Relaxed surfaces of CoNi2Mn3 (P-3m1)

Miller indices refer to the conventional cell with roughly a = 4.1 Å, c = 5.0 Å. A slab's termination, or an adsorbate's site, needn't be the most stable one. Unless it was free, the lattice is the bulk crystal's, which may come from another functional.

A (10-12) slab (5 Co, 15 Mn and 10 Ni atoms, net moment 73.2 μB), relaxed in r2SCAN:
30
Lattice="4.095 0 0 0 8.6873 0 0 0 22.4997" pbc="T T F"
Mn 0 1.447 7.111
Mn 0 7.289 7.139
Ni 2.048 2.879 7.248
Mn 0 4.298 7.169
Co 2.048 5.794 7.155
Ni 2.048 0.012 7.272
Ni 0 0.003 9.196
Mn 2.048 1.458 9.222
Co 0 2.887 9.204
Mn 2.048 4.336 9.181
Ni 0 5.798 9.189
Mn 2.048 7.237 9.197
Co 2.048 0.001 11.25
Mn 0 1.44 11.245
Mn 0 4.344 11.25
Ni 2.048 5.785 11.236
Ni 2.048 2.904 11.264
Mn 0 7.249 11.255
Mn 2.048 1.452 13.303
Ni 0 2.891 13.31
Mn 2.048 4.353 13.318
Co 0 5.802 13.296
Mn 2.048 7.231 13.278
Ni 0 8.686 13.304
Ni 2.048 8.677 15.228
Co 2.048 2.895 15.344
Mn 0 4.391 15.331
Ni 2.048 5.81 15.251
Mn 0 1.4 15.36
Mn 0 7.241 15.389

A (11-20) slab (5 Co, 15 Mn and 10 Ni atoms, net moment 72.5 μB), relaxed in r2SCAN:
30
Lattice="5.0161 0 0 0 7.0928 0 0 0 22.4701" pbc="T T F"
Mn 2.508 0 7.137
Mn 0.819 2.398 7.123
Mn 4.197 4.695 7.123
Co 0 0 7.163
Ni 3.326 2.359 7.248
Ni 1.69 4.734 7.248
Ni 1.672 1.179 9.182
Mn 4.197 1.18 9.181
Co 0 3.546 9.188
Mn 2.508 3.546 9.193
Mn 0.819 5.913 9.181
Ni 3.344 5.914 9.182
Co 0 0 11.235
Mn 2.508 0 11.235
Mn 0.817 2.364 11.235
Ni 3.332 2.362 11.235
Ni 1.684 4.731 11.235
Mn 4.199 4.729 11.235
Ni 1.672 1.179 13.289
Mn 4.197 1.18 13.289
Co 0 3.546 13.282
Mn 2.508 3.546 13.277
Mn 0.819 5.913 13.289
Ni 3.344 5.914 13.289
Ni 3.326 2.359 15.222
Ni 1.69 4.734 15.222
Co 0 0 15.307
Mn 2.508 0 15.333
Mn 0.819 2.398 15.347
Mn 4.197 4.695 15.347

A (0001) slab (3 Co, 9 Mn and 6 Ni atoms, net moment 42.9 μB), relaxed in r2SCAN with the first 6 atoms held:
18
Lattice="4.095 0 0 -2.0475 3.5464 0 0 0 28.5033" pbc="T T F"
Mn 0 0 12.156
Ni 2.048 1.182 12.981
Mn 0 2.364 13.846
Co 0 0 14.664
Mn 2.048 1.182 15.482
Ni 0 2.364 16.347
Mn 0 0 7.18
Ni 2.048 1.182 8.092
Mn 0 2.364 8.78
Co 0 0 9.643
Mn 2.048 1.182 10.481
Ni 0 2.364 11.323
Mn 0 0 17.184
Ni 2.048 1.182 17.993
Mn 0 2.364 18.853
Co 0 0 19.733
Mn 2.048 1.182 20.474
Ni 0 2.364 21.213

A (10-13) slab (14 Co, 42 Mn and 28 Ni atoms, net moment 203.7 μB), relaxed in r2SCAN:
84
Lattice="4.095 0 0 0 23.5248 0 0 0 24.8665" pbc="T T F"
Mn 0 0.888 7.259
Ni 2.048 2.455 7.529
Ni 0 14.322 7.499
Mn 0 3.837 7.672
Mn 2.048 15.709 7.675
Co 2.048 5.332 7.905
Co 0 17.146 7.907
Mn 0 6.804 8.149
Mn 2.048 18.632 8.125
Ni 2.048 8.173 8.514
Ni 0 20.015 8.519
Mn 0 9.633 8.604
Mn 2.048 21.482 8.576
Ni 2.048 11.035 8.973
Ni 0 22.769 9.027
Mn 2.048 0.654 9.176
Mn 0 12.469 9.161
Co 2.048 13.879 9.33
Co 0 2.092 9.432
Mn 0 15.334 9.629
Mn 2.048 3.54 9.665
Ni 0 4.984 9.912
Ni 2.048 16.791 9.895
Mn 0 18.209 10.141
Mn 2.048 6.405 10.166
Ni 0 7.841 10.407
Ni 2.048 19.637 10.401
Mn 2.048 9.28 10.674
Mn 0 21.04 10.714
Co 0 10.69 10.91
Co 2.048 22.439 10.954
Mn 2.048 12.124 11.138
Mn 0 0.335 11.207
Ni 0 13.551 11.407
Ni 2.048 1.77 11.453
Mn 2.048 14.977 11.631
Mn 0 3.198 11.689
Ni 2.048 4.623 11.928
Ni 0 16.409 11.882
Mn 0 6.064 12.196
Mn 2.048 17.843 12.174
Co 2.048 7.486 12.433
Co 0 19.248 12.433
Mn 0 8.908 12.67
Mn 2.048 20.654 12.693
Ni 2.048 10.349 12.938
Ni 0 22.088 12.985
Mn 0 11.773 13.177
Mn 2.048 23.52 13.235
Ni 2.048 13.202 13.413
Ni 0 1.421 13.46
Mn 2.048 2.848 13.729
Mn 0 14.637 13.66
Co 2.048 16.057 13.913
Co 0 4.282 13.956
Mn 2.048 5.692 14.192
Mn 0 17.457 14.152
Ni 0 7.131 14.46
Ni 2.048 18.86 14.466
Mn 2.048 8.567 14.7
Mn 0 20.288 14.726
Ni 0 9.988 14.955
Ni 2.048 21.705 14.971
Mn 2.048 11.432 15.201
Mn 0 23.163 15.238
Co 0 12.88 15.434
Co 2.048 1.093 15.537
Mn 0 2.503 15.706
Mn 2.048 14.318 15.691
Ni 0 15.728 15.839
Ni 2.048 3.937 15.893
Mn 0 5.338 16.263
Mn 2.048 17.014 16.291
Ni 0 18.481 16.348
Ni 2.048 6.799 16.353
Mn 0 8.168 16.718
Mn 2.048 19.864 16.741
Co 2.048 9.64 16.962
Co 0 21.351 16.959
Mn 0 11.135 17.194
Mn 2.048 22.788 17.192
Ni 2.048 12.517 17.337
Ni 0 0.65 17.367
Mn 0 14.084 17.608
